Relaxed structures from a DFT study of Nb on Hf's site next to interstitial H in HfO2 (P21/c)

They can include metastable forms, forms that only their symmetry keeps from distorting, and reference structures, such as a clean host or a free molecule. Many lattices were held, and may come from another functional. Learned potentials proposed many of the starting structures, and made any amorphous part.

A supercell with the defect (1 H, 31 Hf, 1 Nb and 64 O atoms, charge +1, net moment 1 μB), relaxed in r2SCAN:
97
Lattice="1.7293 0 -10.4475 9.3624 0 5.2101 -5.1136 -10.3633 0.0068" pbc="T T T"
O -1.378 -8.466 -9.465
Hf 0.387 -2.396 -9.368
H -1.769 -7.697 -8.999
Hf -2.559 -10.232 -8.875
O 4.357 -0.786 -8.705
O -0.773 -6.092 -8.633
O 1.048 -8.973 -7.951
O 1.045 -3.848 -7.94
O 1.563 -6.512 -7.751
O 1.547 -1.337 -7.728
O -1.782 -9.516 -7.002
O 3.354 -4.327 -7.018
Hf 5.082 -5.388 -6.756
Hf 5.076 -0.2 -6.759
Hf -0.03 -5.402 -6.742
Hf 2.193 -7.989 -6.31
Hf 2.185 -2.814 -6.297
Hf 7.289 -2.803 -6.328
O 3.917 -1.73 -6.058
O -1.206 -6.916 -6.024
O 3.936 -6.924 -6.048
O 0.619 -9.11 -5.339
O 5.8 -9.117 -5.327
O 0.614 -3.932 -5.326
O 5.725 -3.932 -5.336
O 6.251 -6.45 -5.117
O 1.119 -6.438 -5.132
O 1.113 -1.254 -5.109
O 6.222 -1.259 -5.128
O -2.197 -8.628 -4.374
O 2.931 -8.64 -4.417
O 8.037 -3.465 -4.431
O 2.925 -3.443 -4.408
Hf -0.457 -7.558 -4.136
Hf 4.641 -7.558 -4.14
Hf -0.46 -2.372 -4.132
Hf 4.652 -2.367 -4.144
Hf -3.365 -10.154 -3.679
Hf 1.755 -10.159 -3.705
Hf 1.756 -4.968 -3.7
Hf 6.862 -4.953 -3.703
O -1.639 -6.053 -3.406
O 3.494 -6.034 -3.439
O 8.602 -0.868 -3.438
O 3.482 -0.847 -3.424
O 0.188 -9.033 -2.724
O 5.285 -9.034 -2.724
O 0.185 -3.847 -2.716
O 5.302 -3.848 -2.73
O 0.683 -6.52 -2.522
O 5.806 -6.536 -2.515
O 0.677 -1.332 -2.495
O 5.794 -1.34 -2.516
O 2.493 -9.517 -1.804
O 2.492 -4.334 -1.792
O 7.613 -4.325 -1.813
O -2.634 -9.504 -1.722
Hf -0.882 -5.389 -1.533
Hf 4.228 -5.396 -1.533
Hf 4.23 -0.212 -1.528
Hf 9.321 -0.217 -1.528
Hf 1.335 -7.991 -1.107
Hf 6.421 -7.995 -1.062
Hf 1.331 -2.808 -1.089
Hf 6.436 -2.806 -1.096
O -2.011 -6.95 -0.756
O 3.072 -6.929 -0.839
O 3.062 -1.74 -0.83
O 8.166 -1.738 -0.823
O -0.246 -9.086 -0.108
O 4.86 -9.115 -0.102
O -0.245 -3.93 -0.106
O 4.864 -3.915 -0.115
O 0.316 -6.422 0.072
O 5.36 -6.428 0.104
O 0.229 -1.275 0.112
O 5.367 -1.237 0.095
O 2.065 -8.625 0.803
O 2.058 -3.415 0.827
O 7.177 -3.449 0.807
Nb -1.191 -7.49 1.072
Hf 3.782 -7.55 1.07
Hf 3.798 -2.358 1.072
Hf 0.893 -10.13 1.522
Hf 6.008 -4.955 1.517
Hf 0.902 -4.941 1.521
O 2.631 -6.021 1.785
O 7.734 -0.849 1.785
O 4.434 -9.014 2.502
O 4.437 -3.835 2.495
O 4.934 -6.514 2.715
O 4.91 -1.316 2.705
O 1.632 -9.502 3.424
O 6.738 -4.337 3.428
Hf 8.467 -0.221 3.687
Hf 5.552 -7.96 4.078
O 7.291 -1.736 4.389

A supercell with the defect (1 H, 31 Hf, 1 Nb and 64 O atoms, charge +1, net moment 1 μB), relaxed in HSE06:
97
Lattice="1.7293 0 -10.4475 9.3624 0 5.2101 -5.1136 -10.3633 0.0068" pbc="T T T"
O -1.372 -8.473 -9.473
Hf 0.382 -2.396 -9.369
H -1.761 -7.707 -9.009
Hf -2.561 -10.234 -8.87
O 4.345 -0.804 -8.685
O -0.781 -6.107 -8.621
O 1.06 -8.972 -7.959
O 1.057 -3.848 -7.947
O 1.55 -6.513 -7.753
O 1.54 -1.331 -7.721
O -1.775 -9.503 -7.014
O 3.364 -4.311 -7.035
Hf 5.077 -5.388 -6.756
Hf 5.071 -0.201 -6.758
Hf -0.034 -5.404 -6.746
Hf 2.196 -7.989 -6.311
Hf 2.189 -2.815 -6.296
Hf 7.293 -2.804 -6.327
O -1.216 -6.9 -6.007
O 3.924 -6.905 -6.029
O 3.909 -1.716 -6.04
O 0.628 -9.108 -5.346
O 5.811 -9.118 -5.333
O 0.625 -3.931 -5.333
O 5.736 -3.931 -5.342
O 6.242 -6.455 -5.11
O 1.109 -6.44 -5.129
O 1.103 -1.256 -5.102
O 6.214 -1.262 -5.119
O 2.941 -8.656 -4.435
O -2.189 -8.641 -4.388
O 2.936 -3.46 -4.426
O 8.048 -3.482 -4.448
Hf -0.462 -7.557 -4.137
Hf 4.637 -7.557 -4.14
Hf -0.465 -2.372 -4.133
Hf 4.649 -2.367 -4.144
Hf -3.361 -10.154 -3.678
Hf 1.759 -10.158 -3.704
Hf 1.759 -4.967 -3.701
Hf 6.868 -4.954 -3.704
O -1.649 -6.067 -3.39
O 3.484 -6.051 -3.422
O 3.473 -0.861 -3.406
O 8.592 -0.885 -3.418
O 0.197 -9.034 -2.73
O 5.291 -9.036 -2.73
O 5.314 -3.851 -2.737
O 0.196 -3.849 -2.723
O 0.673 -6.517 -2.518
O 5.796 -6.534 -2.508
O 0.667 -1.33 -2.488
O 5.784 -1.338 -2.508
O 2.502 -9.5 -1.821
O 2.502 -4.318 -1.811
O 7.624 -4.31 -1.83
O -2.627 -9.491 -1.736
Hf -0.886 -5.39 -1.534
Hf 4.224 -5.396 -1.533
Hf 4.226 -0.211 -1.528
Hf 9.316 -0.216 -1.527
Hf 1.337 -7.989 -1.106
Hf 6.425 -7.994 -1.061
Hf 1.336 -2.809 -1.089
Hf 6.441 -2.807 -1.096
O 3.059 -6.91 -0.82
O 3.053 -1.724 -0.813
O 8.157 -1.722 -0.805
O -2.017 -6.94 -0.742
O -0.238 -9.079 -0.113
O 4.869 -9.112 -0.108
O -0.234 -3.928 -0.113
O 4.876 -3.912 -0.122
O 0.3 -6.424 0.078
O 5.348 -6.429 0.111
O 0.219 -1.277 0.121
O 5.356 -1.236 0.102
O 2.074 -8.64 0.787
O 7.188 -3.466 0.789
O 2.07 -3.433 0.808
Nb -1.195 -7.493 1.071
Hf 3.777 -7.549 1.069
Hf 3.794 -2.356 1.071
Hf 0.897 -10.128 1.524
Hf 6.012 -4.954 1.516
Hf 0.907 -4.94 1.52
O 2.622 -6.034 1.801
O 7.724 -0.865 1.804
O 4.445 -9.014 2.495
O 4.448 -3.835 2.489
O 4.924 -6.512 2.723
O 4.901 -1.314 2.713
O 1.643 -9.486 3.406
O 6.748 -4.323 3.411
Hf 8.463 -0.223 3.687
Hf 5.554 -7.959 4.077
O 7.282 -1.722 4.407

A supercell with the defect (1 H, 31 Hf, 1 Nb and 64 O atoms, charge +1, net moment 1 μB), relaxed in PBEsol:
97
Lattice="1.7293 0 -10.4475 9.3624 0 5.2101 -5.1136 -10.3633 0.0068" pbc="T T T"
O -1.369 -8.455 -9.465
Hf 0.39 -2.39 -9.368
H -1.744 -7.653 -8.998
Hf -2.558 -10.222 -8.875
O 4.355 -0.787 -8.701
O -0.782 -6.112 -8.634
O 1.044 -8.968 -7.954
O 1.042 -3.849 -7.939
O 1.558 -6.513 -7.755
O 1.548 -1.337 -7.731
O -1.78 -9.517 -7.003
O 3.356 -4.326 -7.02
Hf 5.084 -5.394 -6.756
Hf 5.079 -0.206 -6.758
Hf -0.028 -5.409 -6.741
Hf 2.19 -7.994 -6.311
Hf 2.182 -2.819 -6.298
Hf 7.287 -2.809 -6.328
O 3.914 -1.729 -6.056
O -1.21 -6.915 -6.021
O 3.932 -6.923 -6.045
O 0.619 -9.111 -5.338
O 5.805 -9.117 -5.324
O 0.614 -3.935 -5.325
O 5.725 -3.933 -5.335
O 1.118 -6.438 -5.133
O 6.249 -6.45 -5.121
O 1.112 -1.254 -5.111
O 6.222 -1.26 -5.129
O -2.194 -8.63 -4.377
O 2.934 -8.642 -4.42
O 8.042 -3.471 -4.434
O 2.926 -3.444 -4.411
Hf -0.457 -7.553 -4.135
Hf 4.643 -7.553 -4.14
Hf -0.459 -2.368 -4.132
Hf 4.653 -2.363 -4.144
Hf 1.753 -10.154 -3.704
Hf -3.367 -10.148 -3.679
Hf 1.753 -4.963 -3.7
Hf 6.859 -4.95 -3.705
O -1.643 -6.055 -3.402
O 3.49 -6.035 -3.437
O 8.599 -0.869 -3.436
O 3.479 -0.848 -3.421
O 0.188 -9.032 -2.722
O 5.285 -9.033 -2.722
O 0.186 -3.846 -2.714
O 5.303 -3.848 -2.729
O 0.681 -6.52 -2.523
O 5.802 -6.536 -2.515
O 0.675 -1.333 -2.496
O 5.793 -1.342 -2.517
O 2.496 -9.518 -1.806
O 2.494 -4.333 -1.795
O 7.616 -4.327 -1.817
O -2.63 -9.501 -1.727
Hf -0.88 -5.394 -1.53
Hf 4.229 -5.402 -1.532
Hf 4.231 -0.216 -1.527
Hf 9.324 -0.222 -1.528
Hf 1.33 -7.997 -1.106
Hf 6.418 -8 -1.064
Hf 1.329 -2.813 -1.089
Hf 6.435 -2.812 -1.097
O 3.07 -6.93 -0.837
O 3.059 -1.738 -0.828
O 8.164 -1.739 -0.821
O -2.009 -6.948 -0.747
O -0.256 -9.083 -0.101
O 4.861 -9.116 -0.1
O -0.243 -3.931 -0.105
O 4.865 -3.915 -0.114
O 0.324 -6.428 0.071
O 5.358 -6.427 0.103
O 0.229 -1.272 0.11
O 5.367 -1.235 0.093
O 2.066 -8.627 0.8
O 7.18 -3.452 0.803
O 2.06 -3.417 0.825
Nb -1.182 -7.485 1.071
Hf 3.783 -7.545 1.07
Hf 3.799 -2.353 1.072
Hf 0.889 -10.125 1.522
Hf 6.005 -4.951 1.516
Hf 0.897 -4.937 1.519
O 2.626 -6.023 1.787
O 7.731 -0.85 1.787
O 4.434 -9.014 2.503
O 4.437 -3.835 2.497
O 4.933 -6.515 2.713
O 4.91 -1.317 2.704
O 1.632 -9.503 3.422
O 6.741 -4.336 3.425
Hf 8.47 -0.226 3.688
Hf 5.552 -7.964 4.081
O 7.289 -1.736 4.392

A supercell with the defect (1 H, 31 Hf, 1 Nb and 64 O atoms, charge +1, net moment 1 μB), relaxed in RPBE:
97
Lattice="1.7293 0 -10.4475 9.3624 0 5.2101 -5.1136 -10.3633 0.0068" pbc="T T T"
O -1.384 -8.439 -9.428
Hf 0.392 -2.394 -9.37
H -1.774 -7.652 -8.978
Hf -2.555 -10.229 -8.877
O -0.752 -6.064 -8.669
O 4.385 -0.743 -8.745
O 1.03 -8.964 -7.944
O 1.028 -3.846 -7.931
O 1.579 -6.518 -7.762
O 1.562 -1.347 -7.74
O -1.805 -9.557 -6.964
O 3.329 -4.368 -6.98
Hf 5.087 -5.39 -6.758
Hf 5.081 -0.2 -6.761
Hf -0.027 -5.404 -6.743
Hf 2.19 -7.989 -6.31
Hf 2.182 -2.817 -6.296
Hf 7.286 -2.803 -6.327
O -1.184 -6.954 -6.059
O 3.962 -6.965 -6.086
O 3.942 -1.768 -6.097
O 0.604 -9.115 -5.33
O 5.791 -9.117 -5.315
O 0.598 -3.938 -5.315
O 5.71 -3.936 -5.327
O 1.134 -6.433 -5.142
O 6.265 -6.443 -5.13
O 1.128 -1.251 -5.121
O 6.237 -1.254 -5.139
O 2.906 -8.601 -4.379
O 2.9 -3.407 -4.372
O 8.014 -3.427 -4.395
O -2.221 -8.591 -4.338
Hf -0.455 -7.558 -4.138
Hf 4.645 -7.558 -4.142
Hf -0.457 -2.372 -4.134
Hf 4.655 -2.367 -4.146
Hf -3.369 -10.154 -3.679
Hf 1.751 -10.159 -3.704
Hf 1.752 -4.968 -3.698
Hf 6.859 -4.952 -3.703
O 3.519 -5.996 -3.476
O 3.504 -0.812 -3.459
O 8.628 -0.828 -3.476
O -1.617 -6.017 -3.439
O 0.172 -9.029 -2.715
O 5.273 -9.029 -2.714
O 0.17 -3.843 -2.706
O 5.287 -3.844 -2.72
O 0.696 -6.525 -2.531
O 5.822 -6.542 -2.526
O 0.691 -1.337 -2.505
O 5.808 -1.345 -2.527
O 2.468 -9.558 -1.767
O 2.467 -4.373 -1.754
O 7.589 -4.362 -1.778
O -2.656 -9.538 -1.689
Hf -0.881 -5.39 -1.532
Hf 4.231 -5.397 -1.534
Hf 4.231 -0.211 -1.529
Hf 9.326 -0.219 -1.53
Hf 1.331 -7.994 -1.106
Hf 6.417 -7.996 -1.062
Hf 1.327 -2.809 -1.088
Hf 6.432 -2.806 -1.095
O 3.097 -6.97 -0.877
O 3.085 -1.777 -0.867
O 8.192 -1.778 -0.86
O -1.992 -6.98 -0.778
O -0.266 -9.089 -0.097
O 4.846 -9.121 -0.091
O -0.259 -3.935 -0.097
O 4.848 -3.919 -0.105
O 0.333 -6.42 0.064
O 5.374 -6.422 0.093
O 0.244 -1.268 0.1
O 5.382 -1.232 0.084
O 2.041 -8.588 0.839
O 7.153 -3.412 0.843
O 2.031 -3.374 0.866
Nb -1.183 -7.489 1.07
Hf 3.785 -7.55 1.068
Hf 3.799 -2.358 1.071
Hf 0.888 -10.13 1.522
Hf 6.003 -4.954 1.517
Hf 0.897 -4.941 1.521
O 2.655 -5.983 1.748
O 7.758 -0.812 1.749
O 4.417 -9.011 2.512
O 4.421 -3.831 2.505
O 4.95 -6.52 2.702
O 4.925 -1.321 2.694
O 1.604 -9.543 3.461
O 6.712 -4.376 3.465
Hf 8.471 -0.22 3.686
Hf 5.552 -7.961 4.081
O 7.316 -1.774 4.352
